Relaxed structures from a DFT study of a Si dangling bond (backed by two Si and one Ge) near the interface of HfO2/SiO2 on Si0.5Ge0.5(001) strained to Si

They can include metastable forms and reference structures, such as a clean host or a free molecule. Learned potentials proposed many of the starting structures, and made any amorphous part.

A periodic cell (Ge80H7Hf66O260Si164, net moment 1 μB), relaxed in HSE06:
577
Lattice="10.8885 10.8885 0 -10.8885 10.8885 0 1.0953 -0.3708 38.3968" pbc="T T T"
O -8.038 13.613 0.019
O 2.851 13.614 0.019
O -2.567 8.104 0.07
Si -1.426 9.255 0.149
O -2.567 18.992 0.07
Si -1.426 20.143 0.149
Si 1.969 7.044 0.245
Si -6.855 9.428 0.237
Si 4.033 9.428 0.237
Si -6.859 14.73 0.171
Si 4.03 14.73 0.171
Si 1.97 17.933 0.245
Si 1.6 1.718 0.277
Si 1.6 12.607 0.277
Si -3.673 6.954 0.354
Si -3.413 12.679 0.444
Si 7.475 12.679 0.444
Si -3.673 17.842 0.354
Si -1.78 3.6 0.453
Si -1.78 14.489 0.453
Si 0.205 8.095 1.446
Si 0.206 18.984 1.446
Ge -5.287 8.214 1.534
Ge 5.602 8.214 1.534
Si -8.056 10.967 1.508
Si 2.832 10.967 1.507
Si 3.016 5.47 1.579
Si -2.42 10.913 1.577
Si 8.469 10.913 1.576
Si -5.247 13.626 1.556
Si 5.642 13.626 1.556
Si 3.016 16.359 1.579
Ge 0.069 2.784 1.675
Si -2.581 5.396 1.692
Ge 0.069 13.672 1.675
Si -2.581 16.284 1.692
Si -1.126 6.778 2.936
Ge -9.352 9.505 2.89
Ge 1.536 9.505 2.889
Si -6.638 12.257 2.916
Si 4.25 12.258 2.916
Si -1.126 17.666 2.936
Ge 1.543 4.183 2.982
Ge -6.58 6.83 3.024
Ge 4.308 6.83 3.024
Ge -3.88 9.587 2.952
Ge 7.009 9.586 2.952
Ge 1.543 15.072 2.982
Ge -1.143 1.307 3.107
Ge -3.967 4.081 3.072
Ge -1.143 12.196 3.107
Ge -3.967 14.969 3.072
Si -2.505 8.153 4.3
Si -5.31 10.904 4.349
Si 5.578 10.904 4.347
Si -7.977 13.619 4.311
Si 2.911 13.62 4.311
Si -2.505 19.042 4.3
Si -2.536 2.725 4.42
Si 0.161 5.479 4.411
Si -7.972 8.214 4.362
Si 2.916 8.213 4.361
Si -2.536 13.614 4.42
Si 0.162 16.368 4.412
Ge -5.265 5.479 4.496
Ge 5.623 5.478 4.496
Ge -10.636 10.829 4.452
Ge 0.253 10.829 4.452
Ge 1.607 1.395 5.809
Si -1.174 4.089 5.79
Ge 4.183 4.085 5.801
Ge 1.566 6.832 5.76
Ge -3.829 6.862 5.828
Ge 7.059 6.861 5.828
Si -6.622 9.545 5.775
Ge -1.217 9.495 5.79
Si 4.267 9.544 5.773
Ge 9.672 9.495 5.79
Ge -3.913 12.233 5.763
Ge 6.975 12.233 5.761
Ge 1.608 12.284 5.808
Si -1.174 14.978 5.79
Ge 4.183 14.975 5.801
Ge 1.566 17.721 5.76
Si 0.162 2.727 7.185
Si -2.498 5.438 7.203
Si 2.895 5.493 7.201
Si -5.279 8.193 7.19
Ge 0.183 8.156 7.213
Si 5.609 8.193 7.188
Si -7.939 10.897 7.199
Si -2.537 10.903 7.177
Si 2.951 10.896 7.197
Si 8.349 10.903 7.175
Ge -5.275 13.619 7.184
Si 0.163 13.615 7.185
Ge 5.613 13.62 7.183
Si -2.498 16.326 7.203
Si 2.896 16.383 7.202
Ge 0.183 19.044 7.214
Si -1.199 1.362 8.562
Ge -3.896 4.103 8.606
Ge 1.547 4.103 8.572
Si -6.618 6.815 8.58
Ge -1.195 6.803 8.647
Si 4.27 6.813 8.578
Ge -3.872 9.534 8.584
Ge 7.016 9.534 8.582
Ge -9.324 9.552 8.607
Ge 1.566 9.551 8.605
Si -1.196 12.25 8.563
Ge -6.625 12.268 8.634
Ge 4.264 12.268 8.632
Ge -3.895 14.991 8.606
Ge 1.548 14.992 8.572
Ge -1.195 17.691 8.647
Si 2.938 2.806 9.996
Si 5.591 5.453 9.99
Si -7.94 8.171 9.982
Si -2.536 8.196 10.035
Si 2.948 8.169 9.979
Si 8.351 8.195 10.032
Ge -5.212 10.911 10.037
Si 0.113 10.874 9.959
Ge 5.677 10.912 10.035
Si 10.995 10.874 9.957
Si -2.543 13.581 9.976
Si 8.343 13.582 9.977
Si 2.941 13.695 9.994
Si 5.591 16.344 9.991
Ge 0.191 5.435 10.058
Ge 0.192 16.324 10.058
Ge 1.538 1.367 11.231
Ge 1.546 12.255 11.233
Ge -1.267 4.072 11.409
Si 4.293 4.119 11.44
Ge -3.922 6.81 11.386
Ge 6.967 6.805 11.383
Ge 1.591 6.85 11.428
Ge -6.589 9.52 11.415
Si -1.203 9.545 11.434
Ge 4.302 9.515 11.408
Si 9.678 9.546 11.434
Ge -1.264 14.958 11.41
Si 4.294 15.007 11.44
Ge 1.59 17.74 11.43
Ge -3.853 12.275 11.502
Ge 7.035 12.275 11.503
Si -7.973 10.977 12.646
Si 2.923 10.974 12.643
Ge 0.157 2.638 12.699
Ge 0.161 13.525 12.7
Si -2.594 5.471 12.815
Si 2.977 5.51 12.824
Si 0.162 8.191 12.797
Si -2.593 16.357 12.815
Si 2.976 16.397 12.824
Si 0.155 19.079 12.793
Ge -5.225 8.178 12.919
Ge 5.672 8.17 12.907
Si -2.541 10.837 12.913
Si 8.34 10.833 12.918
Si -5.27 13.641 12.869
Si 5.617 13.64 12.872
Ge 1.552 4.071 14.01
Ge -9.287 9.607 14.03
Ge 1.612 9.606 14.032
Ge 1.551 14.961 14.011
Si -6.644 12.208 14.144
Si 4.241 12.207 14.146
Si -1.199 6.822 14.153
Si -1.202 17.712 14.153
Ge -1.136 12.175 14.254
Ge 9.748 12.174 14.253
Ge -3.93 15.013 14.305
Ge 6.959 15.014 14.305
Ge 4.207 6.885 14.379
Ge 4.203 17.767 14.383
Ge -3.836 9.52 14.476
Ge 7.032 9.515 14.473
Si 0.003 5.22 15.334
Si 0 16.111 15.334
Si 2.639 2.508 15.371
Si -5.843 10.421 15.444
Si 2.637 13.398 15.372
Si 0.548 0.194 15.516
Si -2.191 2.982 15.484
Si -7.635 8.791 15.514
Si 3.266 8.799 15.521
Si 5.057 10.448 15.499
Si 0.553 11.081 15.515
Si -2.192 13.87 15.484
Si -5.038 5.775 15.657
Si 5.848 5.774 15.655
Si -2.62 7.824 15.773
Si 8.262 7.827 15.77
O 1.567 1.402 15.912
O -1.082 4.113 15.931
O 1.567 12.291 15.916
O -1.083 15.003 15.93
O -3.825 6.777 16.082
O 7.063 6.773 16.084
H 0.747 5.868 16.434
H 0.745 16.758 16.434
O 3.091 3.298 16.718
O 3.093 14.186 16.718
O -2.728 13.115 16.825
O 8.159 13.115 16.825
O 0.334 10.275 16.925
H 5.303 10.925 16.89
O 0.331 21.168 16.927
O 2.511 8.691 17.001
O 2.505 19.579 16.995
O 5.143 5.407 17.071
O 5.146 16.298 17.073
O -1.926 8.06 17.249
O -1.93 18.95 17.246
Si 1.312 9.374 17.874
Si 1.309 20.264 17.872
Si 2.612 3.369 18.261
O -0.815 5.911 18.329
Si -3.008 13.614 18.335
Si 7.881 13.614 18.335
Si 2.612 14.259 18.261
O -4.395 14.44 18.265
O 6.492 14.439 18.266
O -0.817 16.8 18.328
O 1.094 3.978 18.375
O 1.094 14.868 18.374
Si 5.328 4.646 18.471
Si -1.061 7.498 18.513
O 0.372 8.243 18.541
Si 5.328 15.535 18.472
Si -1.065 18.388 18.51
O 0.369 19.133 18.539
O -1.635 3.475 18.802
O -1.634 14.363 18.801
O -8.203 12.778 18.88
O 2.686 12.78 18.881
O 3.838 4.197 18.953
Si -0.353 4.486 18.965
O -8.896 10.252 19.044
O 1.993 10.254 19.045
O 3.838 15.087 18.953
Si -0.354 15.376 18.964
O -3.389 12.385 19.284
O 7.499 12.384 19.283
O -4.944 5.578 19.642
O 5.944 5.578 19.641
O -1.84 7.754 19.942
Si -8.797 11.652 19.854
Si 2.091 11.654 19.855
O -1.842 18.644 19.94
O 0.59 1.274 20.223
O 0.59 12.165 20.224
O -4.194 10.079 20.302
O 6.693 10.08 20.301
O -0.136 4.711 20.538
O -0.136 15.6 20.537
Si -3.328 11.438 20.576
Si 7.56 11.438 20.576
O -1.735 11.149 20.776
O 9.153 11.149 20.776
Si -4.484 5.191 21.147
Si -4.484 16.08 21.146
O -7.927 11.497 21.198
O 2.962 11.498 21.198
Si -0.475 1.035 21.387
O -3.04 4.538 21.412
Si -0.474 11.925 21.387
O -3.04 15.427 21.411
Si -1.661 7.991 21.54
Si -1.661 18.88 21.538
Hf -4.862 8.803 21.626
Hf 6.026 8.803 21.626
O -4.486 6.665 21.843
O 6.403 6.665 21.842
O -5.584 15.053 21.781
O 5.305 15.052 21.782
O -0.497 8.946 21.931
O -0.496 19.834 21.93
O 3.28 5.772 22.003
O -3.791 12.104 21.963
O 7.097 12.103 21.963
O 3.281 16.66 22.003
Hf -1.146 15.359 22.149
O -0.832 2.418 22.23
Hf -1.146 4.47 22.151
O -6.707 8.241 22.211
O 4.181 8.241 22.21
O -0.831 13.307 22.23
O -1.545 6.578 22.386
O -3.004 8.563 22.36
O 7.884 8.564 22.359
O -1.546 17.467 22.384
O 2.875 3.163 22.513
Si 3.913 4.382 22.534
O 1.587 7.714 22.481
O 2.874 14.052 22.513
Si 3.913 15.27 22.534
O 1.588 18.602 22.481
O 0.175 0.282 22.666
Si 3.047 7.201 22.703
O 0.176 11.172 22.666
Si 3.048 18.089 22.703
O -5.443 10.266 22.906
O 5.445 10.266 22.906
Hf -7.726 11.937 23.112
Hf 3.162 11.938 23.113
O 0.415 4.815 23.477
Hf 0.726 9.243 23.455
O 0.415 15.704 23.477
Hf 0.726 20.131 23.454
O -8.268 9.97 23.61
O 2.621 9.97 23.61
Hf -3.279 6.645 23.655
Hf -3.279 17.534 23.654
Hf -4.282 11.747 23.854
Hf 6.606 11.747 23.854
O -5.969 12.837 23.904
O 4.919 12.837 23.904
O 1.607 1.829 24.051
O 1.607 12.717 24.052
O 3.866 4.615 24.186
O -4.39 5.022 24.157
O 3.866 15.504 24.187
O -4.39 15.911 24.156
Hf -0.427 1.552 24.282
O -2.006 4.877 24.273
Hf -0.427 12.441 24.282
O -2.457 12.883 24.332
O 8.431 12.883 24.332
O -2.006 15.766 24.272
O 3.38 7.225 24.374
O -4.978 7.621 24.377
O 5.911 7.621 24.376
O 3.379 18.113 24.375
Hf 1.868 3.84 24.506
Hf -6.416 9.205 24.454
Hf 4.473 9.205 24.454
Hf 1.868 14.729 24.507
O 0.602 7.837 24.988
O 0.602 18.726 24.988
Hf -0.435 6.042 25.059
O -2.13 7.451 25.111
O -0.223 10.62 25.063
O 10.666 10.619 25.064
Hf -0.436 16.93 25.059
O -2.13 18.339 25.11
O -4.642 10.167 25.223
O 6.246 10.167 25.223
Hf 5.072 5.931 25.321
Hf -3.362 14.508 25.344
Hf 7.527 14.507 25.345
Hf 5.072 16.82 25.321
O -7.15 11.232 25.394
O 3.738 11.232 25.394
O 0.141 3.076 25.588
O 0.141 13.965 25.589
O 1.404 5.494 25.785
O 1.404 16.383 25.785
O -4.287 12.577 25.857
O 6.602 12.577 25.857
Hf -6.323 13.088 26.038
Hf 4.566 13.088 26.038
O 2.74 3.014 26.22
O 2.74 13.903 26.221
Hf 2.184 7.326 26.338
O -5.275 14.907 26.261
O 5.613 14.907 26.262
Hf 2.184 18.215 26.338
O -7.152 8.785 26.354
O 3.737 8.785 26.354
O -4.161 6.277 26.659
O 6.727 6.277 26.658
O 3.783 6.038 26.837
O -2.252 9.775 26.85
O 8.636 9.775 26.85
O 3.783 16.926 26.837
O -1.073 6.004 26.935
O -1.074 16.893 26.935
Hf -2.558 7.588 27.111
Hf 8.33 7.588 27.111
Hf -0.333 10.435 27.117
Hf 10.556 10.434 27.117
Hf -4.035 10.651 27.084
Hf 6.853 10.651 27.084
O 1.485 0.78 27.184
O -2.874 3.762 27.239
O 1.309 9.128 27.201
Hf -7.841 10.479 27.239
Hf 3.047 10.479 27.239
O 1.485 11.669 27.184
O -2.874 14.65 27.239
O 1.309 20.016 27.201
O -0.931 1.463 27.37
O -0.931 12.351 27.371
Hf 0.965 2.718 27.488
Hf 0.965 13.606 27.489
O -6.167 11.793 27.675
O 4.721 11.793 27.675
O -4.354 8.829 27.889
O 6.534 8.829 27.889
Hf -4.349 4.925 28.226
Hf -4.349 15.813 28.226
O -0.885 7.94 28.349
O -0.885 18.829 28.349
O 1.97 6.908 28.395
O 1.97 17.797 28.395
O -0.473 3.92 28.53
O -3.599 12.035 28.511
O 7.29 12.035 28.511
O -0.474 14.809 28.529
O 2.27 3.792 28.646
O 2.27 14.681 28.646
Hf -1.987 13.393 28.707
Hf 8.902 13.393 28.708
Hf 3.406 5.476 28.819
O -5.951 14.573 28.795
O 4.938 14.573 28.796
Hf 3.406 16.364 28.819
O -2.835 6.18 28.874
O -2.835 17.069 28.874
Hf -0.903 5.864 29.075
Hf -0.903 16.752 29.075
O -5.642 6.402 29.173
O 5.247 6.402 29.173
O -8.089 9.724 29.201
O 2.8 9.724 29.201
O -0.237 10.334 29.197
O 10.651 10.334 29.197
Hf 0.86 8.516 29.305
Hf 0.86 19.404 29.305
Hf -5.263 12.777 29.53
Hf 5.626 12.777 29.531
O 0.952 1.873 29.684
Hf -5.089 8.338 29.718
Hf 5.8 8.338 29.718
O 0.952 12.762 29.684
O -3.562 14.36 29.737
O 7.327 14.359 29.738
O -5.453 10.489 29.975
O 5.436 10.489 29.975
O -7.127 12.402 30.224
O 3.761 12.402 30.224
O 0.206 6.941 30.439
O 0.206 17.829 30.439
Hf 2.387 2.975 30.528
Hf 2.387 13.864 30.528
O -1.591 12.764 30.595
O 9.297 12.764 30.595
O 2.926 5.111 30.702
O -3.479 8.218 30.703
O 7.409 8.218 30.703
O 2.926 15.999 30.702
Hf -7.248 10.372 30.848
Hf 3.641 10.372 30.848
Hf 0.034 11.378 30.909
Hf 10.923 11.378 30.909
O -1.316 4.651 31.083
O -1.316 15.54 31.082
O -6.444 8.486 31.221
O 4.444 8.486 31.221
O 0.929 9.361 31.212
O 0.929 20.249 31.212
O -5.005 13.389 31.573
O 5.884 13.389 31.573
Hf -2.93 14.131 31.727
Hf 7.959 14.131 31.727
O 1.977 0.849 31.926
O 1.977 11.738 31.926
O 1.096 3.69 31.986
O 1.096 14.579 31.986
Si -0.273 4.495 32.294
Si -3.143 8.41 32.268
Si 7.746 8.409 32.268
Si -0.273 15.384 32.294
O 3.54 3.391 32.387
O -3.781 4.924 32.419
O 3.54 14.279 32.387
O -3.781 15.812 32.419
O -1.685 7.847 32.525
Hf 0.304 7.866 32.471
O -1.685 18.735 32.525
Hf 0.304 18.755 32.471
O 2.431 7.217 32.586
O -3.39 9.953 32.648
O 7.499 9.953 32.648
O -0.978 10.988 32.602
O 9.91 10.988 32.602
O 2.43 18.106 32.586
Hf 2.548 5.191 32.782
Si -6.03 13.491 32.841
Si 4.859 13.491 32.841
Hf 2.548 16.079 32.783
O 0.385 5.812 32.94
O 0.385 16.7 32.94
O -7.641 9.843 33.021
O 3.247 9.843 33.021
O -3.044 12.595 32.957
O 7.844 12.595 32.958
O -4.348 7.592 33.084
O 6.541 7.592 33.084
O -6.608 12.011 33.205
O 4.28 12.011 33.205
O 4.766 5.956 33.271
Hf -6.797 7.956 33.285
Hf 4.091 7.956 33.286
Si -2.446 11.138 33.252
Si 8.443 11.138 33.252
Si -8.114 11.364 33.314
Si 2.774 11.364 33.314
O 4.766 16.845 33.271
O -1.075 3.577 33.4
Si -4.475 5.943 33.424
Si 6.413 5.943 33.424
O -1.075 14.466 33.4
O -5.436 14.201 34.182
O 5.453 14.201 34.182
O 0.323 8.712 34.266
O 0.323 19.6 34.266
O 1.949 0.779 34.629
O 1.949 11.667 34.629
O 2.475 5.211 34.742
O 2.475 16.099 34.742
O -3.67 5.846 34.838
O -3.67 16.735 34.838
O -2.594 10.956 34.873
O 8.294 10.956 34.874
Si -0.87 3.425 35.061
O 3.454 7.622 35.142
Si -0.87 14.313 35.06
O 3.454 18.51 35.142
O 0.651 2.87 35.417
O 0.651 13.758 35.417
O -1.221 4.904 35.59
O -1.595 7.454 35.584
O -2.066 13.388 35.586
O 8.823 13.388 35.586
O -1.221 15.792 35.59
O -1.595 18.342 35.584
O 3.512 2.524 35.662
Si -0.102 8.132 35.7
O 3.512 13.412 35.662
Si -5.753 13.674 35.708
Si 5.135 13.674 35.708
Si -0.102 19.02 35.7
Si 1.985 1.937 35.77
Si -2.367 6.048 35.797
Si 2.48 6.46 35.762
O -4.664 12.453 35.83
O 6.225 12.453 35.83
Si 1.985 12.826 35.77
Si -2.367 16.937 35.797
Si 2.48 17.348 35.762
Si -3.053 12.129 35.882
Si 7.835 12.129 35.882
O 0.975 6.984 36.053
O 0.975 17.872 36.053
O -0.05 9.201 36.953
O -5.424 14.661 36.965
O 5.464 14.661 36.965
O -0.049 20.089 36.953
O 1.905 1.223 37.22
O 2.897 5.889 37.227
O 1.905 12.112 37.22
O 2.897 16.778 37.227
O -2.976 5.955 37.297
O -2.975 16.843 37.297
H -5.164 9.608 37.389
H 5.724 9.608 37.388
O -2.739 11.672 37.387
O 8.149 11.672 37.387
H -0.224 3.652 37.514
H -0.224 14.54 37.514
O -6.881 7.94 38.226
O 4.007 7.94 38.226
